Relaxed crystal structures

Ti2Re (P-3m1), relaxed in r2SCAN:
{"group": "P-3m1", "cell": {"a": 4.373, "c": 2.826}, "sites": [["Ti", "2d", "1/3", "2/3", 0.2963], ["Re", "1a", 0, 0, 0]]}

Ti2Co (I4/mmm), relaxed in r2SCAN:
{"group": "I4/mmm", "cell": {"a": 3.003, "c": 9.611}, "sites": [["Ti", "4e", 0, 0, 0.3452], ["Co", "2a", 0, 0, 0]]}

Ti2Os (P-3m1), relaxed in r2SCAN:
{"group": "P-3m1", "cell": {"a": 4.277, "c": 2.891}, "sites": [["Ti", "2d", "1/3", "2/3", 0.3063], ["Os", "1a", 0, 0, 0]]}

Ti2B (Fm-3m), relaxed in r2SCAN:
{"group": "Fm-3m", "cell": {"a": 5.454}, "sites": [["Ti", "8c", 0.25, 0.25, 0.25], ["B", "4a", 0, 0, 0]]}

Ti2Si (Immm), relaxed in r2SCAN:
{"group": "Immm", "cell": {"a": 3.141, "b": 8.517, "c": 3.426}, "sites": [["Ti", "4g", 0, 0.3391, 0], ["Si", "2a", 0, 0, 0]]}
